Relaxed point defects in Ba3SbN (P63/mmc)

Each is one defect in a periodic cell, named by the atoms that it adds and removes. Nearby atoms may have rearranged, and its site needn't be the most stable one. Unless it was free, the lattice is the bulk crystal's, which may come from another functional.

One Sb vacancy (Ba30N10Sb9, charge +3), relaxed in r2SCAN:
49
Lattice="3.7984 -6.5789 6.6751 11.3951 6.5789 0 0 13.1579 6.6751" pbc="T T T"
Ba 1.927 0.868 1.623
Ba 9.523 7.441 1.631
Sb 7.624 4.36 1.665
Ba 3.998 4.508 1.669
N 11.423 6.536 3.321
N 3.812 6.585 3.324
Ba 5.826 -1.022 4.932
Ba 13.172 5.523 4.922
Sb 7.655 8.809 4.907
Sb 11.401 15.288 4.917
Ba 9.468 -1.047 5.004
Ba 7.629 2.127 5.002
Sb 3.768 2.174 4.993
Ba 5.659 5.53 5.009
Ba 9.539 5.501 4.99
Ba 3.836 8.715 5.015
Ba 5.733 12.117 5.023
Sb 11.457 2.208 5.084
Ba 2.036 5.544 5.062
Ba 11.373 8.633 5.065
Ba 9.352 12.138 5.083
N 7.607 0.004 6.669
N 3.792 6.579 6.66
N 11.373 6.615 6.669
N 0.019 13.107 6.667
N 7.608 13.153 6.687
Ba 9.5 1.1 8.342
Ba 5.896 1.201 8.343
Sb 7.592 4.424 8.332
Ba 3.817 4.452 8.322
Ba 1.948 7.638 8.329
Ba 5.616 7.647 8.326
Sb 3.788 10.942 8.321
Ba 7.57 11.029 8.349
Ba 11.396 17.529 8.293
Ba 11.212 4.528 8.362
Ba 9.489 7.693 8.362
Ba 13.112 7.804 8.374
Sb 11.367 10.977 8.359
Ba 5.762 14.23 8.351
Ba 9.429 14.199 8.369
N 3.799 6.583 9.987
N 11.366 6.615 10.002
N 7.59 13.151 10.012
Ba 5.637 5.461 11.643
Ba 3.795 8.603 11.59
Ba 13.363 12.052 11.634
Ba 11.359 8.717 11.705
Sb 7.546 8.791 11.749

One Sb vacancy (Ba30N10Sb9, charge +1), relaxed in r2SCAN:
49
Lattice="3.7984 -6.5789 6.6751 11.3951 6.5789 0 0 13.1579 6.6751" pbc="T T T"
Ba 1.863 0.977 1.647
Ba 11.4 4.423 1.645
Ba 9.554 7.549 1.637
Sb 7.597 4.391 1.659
Ba 3.87 4.486 1.658
N 3.805 6.582 3.321
N 11.401 6.558 3.323
Ba 9.441 -1.054 5.011
Ba 5.784 -1.023 4.959
Ba 7.613 2.117 5.013
Sb 3.783 2.189 4.98
Sb 11.417 2.198 5.01
Ba 1.993 5.53 5.038
Ba 5.641 5.514 4.989
Ba 9.564 5.505 4.989
Ba 13.21 5.529 4.951
Ba 3.823 8.691 5.009
Ba 11.372 8.662 5.04
Sb 7.613 8.783 4.977
Ba 5.755 12.098 5.013
Sb 11.4 15.323 4.975
Ba 9.402 12.124 5.06
N 7.607 0.011 6.67
N 3.809 6.568 6.66
N 11.399 6.594 6.67
N 0.01 13.134 6.664
N 7.594 13.155 6.673
Ba 5.825 1.126 8.349
Sb 7.607 4.384 8.335
Ba 3.808 4.456 8.324
Ba 1.962 7.628 8.334
Ba 5.636 7.634 8.327
Sb 3.796 10.959 8.336
Sb 11.388 10.971 8.345
Ba 5.766 14.236 8.337
Ba 9.466 1.07 8.35
Ba 11.328 4.495 8.356
Ba 9.53 7.645 8.351
Ba 13.171 7.715 8.352
Ba 7.584 11.041 8.35
Ba 9.425 14.215 8.363
N 3.8 6.58 9.993
N 11.392 6.595 10.003
N 7.592 13.148 10.007
Ba 3.804 8.649 11.618
Ba 5.632 5.492 11.665
Ba 11.378 8.699 11.684
Sb 7.582 8.776 11.694
Ba 13.368 12.07 11.655

One Sb vacancy (Ba30N10Sb9, charge +2, atomic moments summing to 0.2 μB), relaxed in r2SCAN:
49
Lattice="3.7984 -6.5789 6.6751 11.3951 6.5789 0 0 13.1579 6.6751" pbc="T T T"
Ba 1.895 0.93 1.637
Ba 9.543 7.511 1.632
Sb 7.611 4.377 1.661
Ba 3.921 4.491 1.658
N 11.411 6.545 3.319
N 3.814 6.583 3.318
Ba 5.813 -1.024 4.948
Ba 13.184 5.521 4.942
Sb 11.402 15.311 4.948
Ba 9.449 -1.049 5.005
Ba 7.622 2.119 5.011
Sb 3.783 2.191 4.988
Sb 11.424 2.199 5.042
Ba 2.02 5.537 5.044
Ba 5.649 5.524 4.996
Ba 9.554 5.506 4.988
Ba 11.371 8.646 5.047
Ba 3.826 8.696 5.008
Sb 7.621 8.79 4.951
Ba 5.744 12.112 5.02
Ba 9.375 12.134 5.07
N 7.606 0.01 6.676
N 3.801 6.568 6.663
N 11.388 6.606 6.672
N 0.014 13.125 6.67
N 7.603 13.15 6.682
Ba 9.487 1.095 8.347
Ba 5.855 1.153 8.35
Sb 7.598 4.401 8.332
Ba 3.813 4.45 8.325
Ba 1.956 7.639 8.328
Ba 5.624 7.646 8.328
Sb 3.791 10.952 8.323
Ba 5.761 14.233 8.341
Ba 11.4 17.549 8.306
Ba 11.278 4.51 8.359
Ba 9.504 7.674 8.36
Ba 13.144 7.755 8.363
Ba 7.576 11.032 8.352
Sb 11.379 10.97 8.359
Ba 9.431 14.208 8.361
N 3.797 6.584 9.99
N 11.376 6.605 10
N 7.591 13.151 10.006
Ba 3.806 8.625 11.604
Ba 13.375 12.056 11.649
Ba 5.627 5.479 11.653
Ba 11.369 8.702 11.698
Sb 7.575 8.782 11.719

One Ba vacancy (Ba29N10Sb10, charge -2), relaxed in r2SCAN:
49
Lattice="3.7984 -6.5789 6.6751 11.3951 6.5789 0 0 13.1579 6.6751" pbc="T T T"
Sb 7.779 4.359 1.637
Ba 9.571 7.645 1.629
Ba 1.853 1.309 1.655
Ba 5.767 1.251 1.74
Ba 11.522 4.543 1.652
N 7.565 0.019 3.344
N 11.437 6.638 3.328
N 3.807 6.744 3.439
Ba 2.044 5.435 4.834
Ba 5.553 5.435 4.862
Sb 11.42 2.173 4.98
Ba 9.58 5.529 4.963
Ba 13.232 5.534 5.013
Ba 3.797 8.735 4.962
Ba 11.38 8.69 5.027
Sb 7.59 8.753 5.018
Ba 9.39 12.083 5.04
Sb 11.403 15.326 4.995
Ba 5.83 -1.083 5.136
Sb 3.791 2.126 5.116
Ba 7.627 2.181 5.069
Ba 5.747 12.123 5.062
Ba 9.345 -1.12 5.158
N 7.617 0.181 6.583
N 3.852 -6.509 6.653
N 3.794 6.499 6.658
N 11.366 6.57 6.674
N 7.564 13.197 6.692
Ba 1.973 7.558 8.248
Ba 5.621 7.594 8.246
Ba 5.804 0.754 8.344
Ba 3.846 4.397 8.315
Sb 7.58 4.383 8.333
Sb 3.626 -2.23 8.366
Ba 9.405 0.751 8.36
Ba 11.292 4.44 8.361
Ba 9.541 7.649 8.359
Ba 13.213 7.592 8.366
Sb 11.382 10.949 8.361
Sb 3.802 11.009 8.36
Ba 7.523 11.1 8.403
Ba 9.433 14.213 8.422
N 3.803 6.56 9.991
N 11.362 6.574 10.035
Ba 3.788 8.698 11.584
Sb 7.588 8.738 11.58
Ba 5.642 5.552 11.655
Ba 11.413 8.691 11.704
Ba 13.391 12.092 11.672

One interstitial N atom (Ba30N11Sb10, charge +1, atomic moments summing to 1.2 μB), loosely relaxed in r2SCAN:
51
Lattice="3.7984 -6.5789 6.6751 11.3951 6.5789 0 0 13.1579 6.6751" pbc="T T T"
N 0.519 0.299 0.245
Ba 3.826 4.503 1.601
Sb 7.607 4.395 1.674
Ba 11.451 4.445 1.811
Ba 9.568 7.689 1.794
Ba 2.082 1.208 2.039
N 3.823 6.592 3.309
N 11.424 6.594 3.335
Ba 1.969 5.514 4.913
Ba 5.655 5.522 4.917
Ba 3.831 8.689 4.937
Ba 5.756 -1.077 4.984
Ba 9.398 -1.062 5.011
Ba 7.598 2.116 4.978
Sb 11.402 2.189 4.959
Sb 7.607 8.76 4.978
Ba 9.427 12.082 5.025
Sb 11.402 15.348 4.97
Sb 3.809 2.191 5.085
Ba 9.554 5.527 5.061
Ba 13.216 5.502 5.146
Ba 11.366 8.698 5.123
Ba 5.755 12.081 5.062
N 3.816 6.577 6.639
N 7.603 0.003 6.655
N 11.382 6.574 6.705
N 7.594 13.154 6.69
Ba 3.828 4.454 8.223
Ba 1.989 7.659 8.196
Ba 5.765 1.071 8.318
Ba 9.446 1.064 8.287
Ba 5.635 7.639 8.278
Sb 11.39 10.964 8.261
Ba 5.803 14.218 8.341
Sb 3.795 -2.19 8.375
Sb 7.59 4.397 8.368
Ba 11.369 4.47 8.417
Ba 9.544 7.634 8.42
Ba 13.226 7.639 8.431
Sb 3.799 10.967 8.388
Ba 7.589 11.038 8.363
Ba 9.437 14.243 8.358
N 3.774 6.56 10.01
N 11.369 6.569 10.039
N 7.601 13.155 10.01
Ba 13.119 11.944 11.309
Ba 3.745 8.712 11.531
Ba 5.626 5.461 11.553
Ba 11.378 8.659 11.748
Sb 7.591 8.761 11.671
N 14.68 12.859 13.101

One interstitial N atom (Ba30N11Sb10, charge +3), relaxed in r2SCAN:
51
Lattice="3.7984 -6.5789 6.6751 11.3951 6.5789 0 0 13.1579 6.6751" pbc="T T T"
N 0.411 0.304 0.284
Ba 3.832 4.493 1.602
Sb 7.661 4.418 1.667
Ba 11.424 4.351 1.94
Ba 9.46 7.714 1.907
Ba 2.097 1.235 2.082
N 11.44 6.612 3.227
N 3.812 6.577 3.321
Ba 1.981 5.493 4.911
Ba 5.649 5.506 4.907
Ba 3.841 8.677 4.926
Ba 9.402 -1.065 5.003
Ba 5.751 -1.047 4.998
Ba 7.602 2.118 4.978
Sb 11.456 2.184 4.997
Sb 7.608 8.755 4.992
Ba 9.426 12.078 5.035
Sb 11.396 15.389 4.977
Sb 3.811 2.198 5.091
Ba 9.54 5.533 5.126
Ba 5.766 12.071 5.052
Ba 13.24 5.513 5.188
Ba 11.372 8.731 5.151
N 7.605 0.014 6.662
N 3.821 6.578 6.685
N 11.378 6.582 6.666
N 7.594 13.142 6.688
Ba 3.821 4.424 8.193
Ba 1.951 7.636 8.164
Ba 5.669 7.623 8.22
Ba 5.766 1.079 8.307
Ba 9.436 1.091 8.295
Sb 3.744 10.974 8.346
Sb 11.385 10.96 8.251
Ba 5.793 14.228 8.338
Sb 3.802 -2.23 8.373
Sb 7.589 4.406 8.355
Ba 11.361 4.473 8.414
Ba 9.541 7.656 8.439
Ba 13.226 7.665 8.435
Ba 7.604 11.032 8.364
Ba 9.448 14.203 8.352
N 11.387 6.579 10.017
N 7.596 13.155 10.009
N 3.761 6.544 10.117
Ba 13.098 11.927 11.256
Ba 5.738 5.443 11.441
Ba 3.768 8.801 11.41
Sb 7.528 8.737 11.678
Ba 11.361 8.655 11.743
N 14.781 12.85 13.064

One interstitial N atom (Ba30N11Sb10, charge -1), loosely relaxed in r2SCAN:
51
Lattice="3.7984 -6.5789 6.6751 11.3951 6.5789 0 0 13.1579 6.6751" pbc="T T T"
Ba 11.311 4.536 1.628
Ba 1.71 1.11 1.664
Sb 7.505 4.361 1.686
Ba 3.777 4.464 1.654
Ba 9.256 7.757 1.803
N 3.779 6.579 3.326
N 11.383 6.573 3.39
Ba 5.773 -1.08 4.979
Ba 9.467 -1.025 5.026
Ba 7.566 2.107 4.979
Sb 3.787 2.181 4.973
Sb 11.347 2.222 4.956
Ba 1.97 5.493 5.011
Ba 5.621 5.492 4.981
Ba 9.566 5.508 5
Ba 13.219 5.475 4.961
Ba 3.804 8.655 5.028
Ba 11.391 8.66 5.011
Ba 5.856 12.065 5.027
Ba 9.462 12.097 4.994
Sb 11.436 15.285 4.99
Sb 7.591 8.769 5.075
N 0.574 12.866 6.413
N 3.799 6.569 6.645
N 7.576 -0.001 6.67
N 11.397 6.585 6.701
N 7.62 13.16 6.677
N 14.627 0.292 6.936
Ba 5.728 1.054 8.349
Ba 9.346 1.08 8.323
Sb 7.607 4.386 8.27
Ba 3.802 4.493 8.335
Ba 11.399 4.506 8.326
Ba 5.627 7.657 8.341
Ba 13.226 7.656 8.334
Ba 5.731 14.184 8.327
Sb 3.762 -2.129 8.356
Ba 1.983 7.686 8.387
Ba 9.575 7.667 8.358
Sb 3.851 10.932 8.393
Ba 7.624 11.044 8.36
Sb 11.412 10.976 8.377
Ba 9.423 14.246 8.367
N 3.819 6.581 9.956
N 11.412 6.583 10.022
N 7.601 13.155 10.009
Ba 5.936 5.393 11.541
Ba 3.881 8.62 11.717
Ba 11.423 8.699 11.696
Sb 7.692 8.799 11.659
Ba 13.492 12.047 11.686

One interstitial N atom (Ba30N11Sb10, charge +2, atomic moments summing to 0.6 μB), loosely relaxed in r2SCAN:
51
Lattice="3.7984 -6.5789 6.6751 11.3951 6.5789 0 0 13.1579 6.6751" pbc="T T T"
N 0.451 0.26 0.309
Ba 3.849 4.501 1.615
Sb 7.655 4.427 1.653
Ba 9.526 7.736 1.828
Ba 11.461 4.397 1.864
Ba 2.096 1.219 2.04
N 11.443 6.621 3.242
N 3.822 6.587 3.335
Ba 1.974 5.504 4.908
Ba 5.648 5.505 4.931
Ba 5.759 -1.054 5.009
Ba 9.389 -1.064 5.005
Ba 7.609 2.115 4.986
Sb 11.401 2.221 4.96
Ba 3.837 8.676 4.956
Sb 7.623 8.749 4.981
Ba 5.748 12.072 5.038
Ba 9.439 12.088 5.024
Sb 11.403 15.329 4.972
Sb 3.81 2.203 5.099
Ba 9.553 5.516 5.056
Ba 11.389 8.731 5.138
Ba 13.239 5.513 5.167
N 11.377 6.581 6.648
N 7.617 0.006 6.677
N 3.82 6.578 6.698
N 7.579 13.149 6.672
Ba 3.815 4.427 8.207
Ba 1.955 7.646 8.177
Sb 11.38 10.949 8.244
Ba 5.761 1.075 8.323
Ba 9.448 1.09 8.306
Ba 5.648 7.634 8.29
Ba 5.804 14.222 8.34
Ba 9.444 14.213 8.335
Sb 3.794 -2.179 8.373
Sb 7.577 4.409 8.368
Ba 11.358 4.482 8.387
Ba 9.544 7.645 8.417
Ba 13.229 7.649 8.436
Sb 3.798 10.935 8.383
Ba 7.587 11.037 8.363
N 11.377 6.57 10.009
N 7.599 13.158 10.008
N 3.752 6.536 10.102
Ba 13.1 11.941 11.307
Ba 5.671 5.423 11.516
Ba 3.735 8.76 11.481
Sb 7.544 8.729 11.694
Ba 11.348 8.651 11.733
N 14.746 12.896 13.036

One interstitial Sb atom (Ba30N10Sb11, charge +1), relaxed in r2SCAN:
51
Lattice="3.7984 -6.5789 6.6751 11.3951 6.5789 0 0 13.1579 6.6751" pbc="T T T"
Ba 1.558 1.179 1.563
Sb 7.556 4.195 1.622
Ba 3.849 4.397 1.63
Ba 11.433 4.255 1.859
Ba 9.218 7.178 2.254
N 11.405 6.398 3.313
N 3.898 6.522 3.302
Sb 11.195 2.069 4.679
Ba 7.567 2.039 4.9
Ba 5.673 5.367 4.877
Ba 2.028 5.455 4.946
Ba 13.348 5.611 4.93
Ba 3.936 8.606 4.944
Sb 3.824 2.168 4.986
Ba 5.755 -1.082 5.091
Ba 11.423 8.63 5.11
Sb 7.655 8.704 5.126
Ba 5.814 12.087 5.084
Ba 9.502 12.055 5.096
Sb 11.478 15.363 5.068
Ba 9.682 5.327 5.303
N 3.881 6.475 6.643
N 7.606 -0.056 6.655
N 14.674 0.902 6.652
Sb 13.678 2.734 6.666
N 11.463 6.506 6.725
N 7.598 13.07 6.698
Ba 5.799 7.387 8.077
Ba 9.441 1 8.177
Ba 2.022 7.554 8.19
Sb 3.717 10.943 8.178
Ba 3.737 4.343 8.316
Ba 5.681 14.105 8.335
Ba 5.83 1.036 8.358
Sb 7.64 4.304 8.381
Ba 13.307 7.52 8.422
Sb 11.427 10.91 8.355
Ba 7.554 10.957 8.356
Ba 9.401 14.112 8.351
Ba 9.673 7.663 8.486
Ba 11.381 4.403 8.552
Sb 3.982 -2.091 8.654
N 3.961 6.411 10.001
N 7.538 13.043 10.022
N 11.493 6.551 10.075
Ba 4.367 8.73 11.017
Ba 5.792 5.291 11.421
Ba 9.413 11.99 11.601
Sb 7.76 8.677 11.692
Ba 13.392 12.382 11.71
Ba 11.53 8.688 11.755

One interstitial Sb atom (Ba30N10Sb11, charge +3), relaxed in r2SCAN:
51
Lattice="3.7984 -6.5789 6.6751 11.3951 6.5789 0 0 13.1579 6.6751" pbc="T T T"
Ba 1.604 1.171 1.583
Ba 3.76 4.427 1.6
Sb 7.557 4.309 1.663
Ba 11.373 4.29 1.934
Ba 9.213 7.361 2.176
N 3.776 6.526 3.284
N 11.329 6.477 3.29
N 7.528 -0.02 3.381
Ba 5.598 5.382 4.81
Ba 13.266 5.752 4.949
Ba 3.854 8.664 4.929
Ba 9.379 -1.122 4.988
Ba 5.697 -1.022 5.024
Ba 7.495 2.101 4.986
Sb 3.762 2.221 4.966
Sb 11.277 2.185 5.037
Ba 1.975 5.49 4.963
Ba 11.321 8.719 5.147
Sb 7.608 8.767 5.094
Ba 5.806 12.153 5.118
Ba 9.489 12.168 5.136
Sb 11.451 15.423 5.067
Ba 9.581 5.449 5.326
Sb 13.928 2.812 6.41
N 14.746 0.971 6.588
N 3.819 6.507 6.605
N 7.513 -0.016 6.668
N 11.386 6.601 6.746
N 7.619 13.163 6.752
Ba 5.811 7.357 7.955
Sb 3.668 11.023 8.149
Ba 9.353 1.036 8.247
Ba 2.004 7.598 8.174
Ba 5.732 1.068 8.345
Ba 3.717 4.372 8.308
Ba 5.668 14.201 8.35
Sb 7.601 4.316 8.392
Ba 13.219 7.646 8.438
Ba 7.546 11.021 8.368
Sb 11.389 11.01 8.411
Ba 9.358 14.191 8.414
Ba 9.592 7.73 8.545
Ba 11.367 4.496 8.56
Sb 15.077 4.419 8.665
N 3.958 6.462 9.949
N 11.433 6.623 10.096
Ba 4.523 8.774 10.787
Ba 5.785 5.355 11.438
Sb 7.783 8.751 11.727
Ba 13.424 12.391 11.67
Ba 11.521 8.784 11.781

One interstitial Sb atom (Ba30N10Sb11, charge -1), relaxed in r2SCAN:
51
Lattice="3.7984 -6.5789 6.6751 11.3951 6.5789 0 0 13.1579 6.6751" pbc="T T T"
Ba 4.217 4.522 1.543
Ba 9.816 7.821 1.566
Ba 2.04 0.691 1.716
Ba 11.418 4.427 1.741
Sb 7.748 4.463 1.706
Ba 5.792 1.177 1.752
N 7.689 0.103 3.306
N 3.833 6.529 3.306
N 11.471 6.581 3.372
Ba 5.823 -0.95 4.839
Ba 9.508 -0.933 4.913
Ba 1.998 5.386 4.861
Ba 9.568 5.615 4.926
Ba 11.477 8.703 4.948
Ba 5.633 5.515 5.012
Ba 3.723 8.644 4.966
Sb 11.376 15.338 5.038
Sb 3.84 2.139 5.068
Ba 7.67 2.205 5.118
Sb 11.434 2.229 5.063
Sb 7.508 8.787 5.078
Ba 5.63 12.181 5.096
Ba 9.291 12.195 5.242
Ba 13.234 5.484 5.361
N 7.757 0.088 6.633
N 3.757 6.519 6.632
N 0.029 12.983 6.648
N 11.292 6.646 6.724
N 7.436 13.282 6.754
Sb 4.879 -2.835 7.44
Ba 1.928 7.502 8.241
Ba 5.7 0.778 8.289
Sb 7.478 4.329 8.336
Ba 3.776 4.363 8.317
Ba 5.617 7.536 8.277
Ba 9.416 7.725 8.289
Sb 3.873 10.823 8.343
Sb 11.295 11.04 8.315
Ba 9.417 14.339 8.348
Ba 9.463 1.168 8.379
Ba 7.559 11.092 8.37
Ba 11.092 4.577 8.499
Ba 12.999 7.822 8.498
Sb 14.429 4.79 9.123
N 3.794 6.43 9.948
N 11.196 6.696 10.085
Ba 3.753 8.599 11.433
Ba 5.596 5.445 11.622
Sb 7.608 8.792 11.555
Ba 11.234 8.763 11.702
Ba 13.384 12.004 11.759

One interstitial Sb atom (Ba30N10Sb11, charge +2, atomic moments summing to 0.5 μB), relaxed in r2SCAN:
51
Lattice="3.7984 -6.5789 6.6751 11.3951 6.5789 0 0 13.1579 6.6751" pbc="T T T"
Ba 1.591 1.147 1.559
Sb 7.569 4.22 1.638
Ba 3.82 4.379 1.622
Ba 11.416 4.232 1.894
Ba 9.225 7.243 2.208
N 11.374 6.406 3.29
N 3.856 6.494 3.293
Sb 11.224 2.079 4.838
Ba 5.656 5.35 4.848
Ba 7.535 2.031 4.938
Ba 13.322 5.658 4.921
Ba 3.921 8.605 4.938
Sb 3.808 2.168 4.975
Ba 2.023 5.439 4.961
Ba 5.733 -1.086 5.062
Ba 11.386 8.644 5.125
Sb 7.654 8.701 5.104
Ba 5.835 12.085 5.095
Ba 9.521 12.085 5.12
Sb 11.482 15.359 5.07
Ba 9.649 5.354 5.318
Sb 13.805 2.764 6.528
N 14.723 0.929 6.602
N 3.874 6.461 6.627
N 7.568 -0.07 6.663
N 11.45 6.516 6.733
N 7.627 13.086 6.725
Ba 5.825 7.349 8.022
Ba 9.406 0.989 8.203
Ba 2.039 7.547 8.184
Sb 3.706 10.954 8.161
Ba 3.752 4.326 8.314
Ba 5.685 14.114 8.335
Ba 5.796 1.018 8.358
Sb 7.646 4.28 8.391
Ba 13.284 7.56 8.425
Sb 11.427 10.923 8.383
Ba 7.564 10.954 8.359
Ba 9.391 14.118 8.394
Ba 9.656 7.659 8.514
Ba 11.418 4.419 8.555
Sb 3.864 -2.149 8.681
N 3.976 6.403 9.974
N 7.54 13.052 10.038
N 11.489 6.553 10.084
Ba 4.458 8.716 10.911
Ba 5.812 5.291 11.429
Ba 9.399 11.97 11.633
Sb 7.786 8.675 11.708
Ba 13.424 12.356 11.688
Ba 11.544 8.706 11.768

One interstitial Ba atom (Ba31N10Sb10, charge +2), relaxed in r2SCAN:
51
Lattice="3.7984 -6.5789 6.6751 11.3951 6.5789 0 0 13.1579 6.6751" pbc="T T T"
Ba 1.602 1.173 1.55
Sb 7.506 4.253 1.621
Ba 3.772 4.474 1.622
Ba 11.454 4.307 1.806
Ba 9.252 7.121 2.214
N 7.496 -0.044 3.337
N 11.376 6.469 3.334
N 3.86 6.602 3.302
Sb 11.094 2.098 4.63
Ba 5.645 5.444 4.835
Ba 7.497 2.104 4.914
Ba 13.305 5.819 4.882
Sb 3.754 2.249 4.968
Ba 1.991 5.529 4.964
Ba 3.901 8.664 4.955
Sb 7.641 8.764 5.05
Ba 5.734 -1.021 5.052
Ba 11.304 8.734 5.088
Ba 5.741 12.161 5.133
Ba 9.472 12.172 5.129
Sb 11.436 15.43 5.105
Ba 9.654 5.357 5.36
Ba 13.533 2.849 6.644
N 3.878 6.543 6.646
N 7.559 0.013 6.654
N 14.733 0.725 6.653
N 11.458 6.563 6.727
N 7.542 13.142 6.69
Ba 5.812 7.466 8.037
Ba 9.398 1.07 8.2
Ba 2.018 7.597 8.212
Ba 3.788 4.408 8.256
Sb 3.705 10.977 8.289
Sb 11.405 10.986 8.339
Ba 9.363 14.202 8.344
Ba 5.797 1.116 8.37
Sb 7.629 4.384 8.388
Ba 13.269 7.653 8.402
Ba 7.524 11.039 8.362
Ba 5.651 14.193 8.356
Ba 9.61 7.783 8.479
Sb 3.923 -1.925 8.705
Ba 11.309 4.592 8.692
N 3.995 6.47 9.974
N 11.39 6.643 10.079
Ba 4.349 8.645 11.071
Ba 5.764 5.331 11.474
Ba 9.377 12.076 11.61
Sb 7.708 8.751 11.685
Ba 13.408 12.256 11.671
Ba 11.446 8.765 11.774

One interstitial Ba atom (Ba31N10Sb10, charge +1, atomic moments summing to 0.4 μB), loosely relaxed in r2SCAN:
51
Lattice="3.7984 -6.5789 6.6751 11.3951 6.5789 0 0 13.1579 6.6751" pbc="T T T"
Ba 1.584 1.174 1.538
Sb 7.47 4.231 1.612
Ba 3.772 4.479 1.623
Ba 11.496 4.326 1.821
Ba 9.247 7.061 2.19
N 7.488 -0.048 3.336
N 11.415 6.469 3.343
N 3.863 6.6 3.308
Sb 11.069 2.097 4.623
Ba 5.647 5.447 4.837
Ba 7.483 2.101 4.912
Ba 13.356 5.845 4.923
Sb 3.78 2.272 4.974
Ba 1.992 5.535 4.976
Ba 3.908 8.668 4.966
Ba 5.709 -1.026 5.063
Sb 7.639 8.746 5.065
Ba 11.318 8.717 5.076
Ba 9.448 12.146 5.107
Ba 5.748 12.153 5.11
Sb 11.437 15.424 5.109
Ba 9.661 5.388 5.333
N 14.76 0.719 6.641
Ba 13.508 2.892 6.647
N 3.879 6.542 6.645
N 7.553 0.016 6.656
N 11.443 6.576 6.739
N 7.533 13.145 6.692
Ba 5.793 7.465 8.056
Ba 9.419 1.068 8.193
Ba 2.029 7.594 8.231
Sb 3.737 10.963 8.231
Ba 3.763 4.399 8.261
Ba 7.515 11.044 8.349
Sb 11.399 10.989 8.336
Ba 9.356 14.209 8.327
Ba 5.816 1.129 8.382
Sb 7.622 4.371 8.387
Ba 13.26 7.649 8.426
Ba 5.636 14.177 8.356
Ba 9.623 7.784 8.465
Sb 3.932 -1.908 8.726
Ba 11.26 4.575 8.652
N 3.943 6.44 9.963
N 11.405 6.648 10.089
Ba 4.407 8.661 11.071
Ba 5.712 5.337 11.494
Ba 9.362 12.069 11.608
Sb 7.745 8.759 11.684
Ba 13.41 12.281 11.699
Ba 11.477 8.773 11.781

N in place of one Ba atom (Ba29N11Sb10, charge +1), loosely relaxed in r2SCAN:
50
Lattice="3.7984 -6.5789 6.6751 11.3951 6.5789 0 0 13.1579 6.6751" pbc="T T T"
Ba 1.882 1.28 1.584
Ba 11.538 4.541 1.631
Ba 9.66 7.642 1.601
Ba 5.714 1.199 1.801
Sb 7.762 4.346 1.755
N 3.832 6.503 2.825
N 11.465 6.608 3.315
N 7.609 -0.108 3.674
Ba 2.041 5.255 4.64
Ba 5.625 5.308 4.78
Sb 7.521 8.683 4.948
Sb 11.473 15.27 4.903
Ba 9.594 5.482 4.963
Ba 13.236 5.538 5.019
Ba 11.354 8.639 5.021
Ba 3.793 8.698 4.968
Sb 3.875 2.053 5.136
Ba 7.666 2.065 5.084
Sb 11.361 2.077 5.091
Ba 9.402 12.039 5.097
Ba 5.747 12.131 5.134
Ba 5.779 -1.266 5.269
Ba 9.387 -1.324 5.317
N 3.761 6.5 6.343
N 11.372 6.573 6.688
N 7.563 13.179 6.836
N 7.615 -0.014 7.169
Ba 1.908 7.555 8.124
Ba 3.707 4.469 8.194
Ba 5.635 7.57 8.184
N 7.621 -0.753 8.317
Sb 7.552 4.348 8.257
Sb 3.811 10.921 8.284
Sb 3.661 -2.15 8.359
Ba 5.521 1.239 8.353
Ba 9.719 1.227 8.371
Ba 11.384 4.515 8.377
Ba 9.541 7.633 8.412
Ba 13.159 7.653 8.404
Sb 11.356 10.947 8.358
Ba 7.521 11.06 8.507
Ba 9.441 14.122 8.553
N 3.748 6.557 9.836
N 11.379 6.575 10.098
Ba 3.723 8.646 11.496
Ba 5.64 5.552 11.58
Sb 7.579 8.677 11.6
Ba 13.387 12.053 11.613
Ba 11.462 8.635 11.796
N 3.855 6.609 13.254

N in place of one Ba atom (Ba29N11Sb10, charge -1, atomic moments summing to 1.2 μB), loosely relaxed in r2SCAN:
50
Lattice="3.7984 -6.5789 6.6751 11.3951 6.5789 0 0 13.1579 6.6751" pbc="T T T"
Sb 7.824 4.346 1.578
Ba 11.552 4.53 1.63
Ba 9.578 7.619 1.639
Ba 1.859 1.331 1.662
Ba 5.767 1.26 1.671
N 3.82 5.621 2.984
N 11.441 6.612 3.306
N 3.817 6.805 3.412
Ba 9.589 5.48 4.921
Sb 11.448 15.294 4.946
Ba 5.828 -1.105 5.036
Ba 7.64 2.144 4.971
Sb 11.417 2.119 4.987
Ba 1.949 5.358 5.024
Ba 5.663 5.359 5.05
Ba 13.245 5.523 5.005
Ba 11.358 8.64 5.005
Sb 7.555 8.707 4.97
Ba 5.738 12.133 4.998
Ba 9.377 12.058 4.969
Ba 9.344 -1.163 5.058
Ba 3.793 8.774 5.089
Sb 3.799 2.047 5.181
N 7.634 0.184 6.54
N 3.8 6.488 6.559
N 11.345 6.531 6.642
N 7.566 13.192 6.635
Ba 9.507 0.744 8.171
Ba 5.733 0.757 8.158
Sb 14.988 4.338 8.338
Sb 7.553 4.354 8.272
Ba 11.268 4.412 8.329
Ba 1.953 7.54 8.297
Ba 5.64 7.585 8.312
Ba 9.538 7.626 8.309
Ba 13.193 7.57 8.325
Sb 3.797 10.948 8.295
Sb 11.402 10.939 8.281
Ba 7.524 11.089 8.315
Ba 9.454 14.18 8.339
Ba 3.83 4.361 8.39
N 3.795 6.545 9.941
N 11.353 6.541 9.99
N 7.577 13.144 9.966
Sb 7.588 8.696 11.533
Ba 3.789 8.686 11.609
Ba 11.417 8.675 11.644
Ba 5.654 5.557 11.663
Ba 13.38 12.066 11.684
N 3.85 6.63 13.29
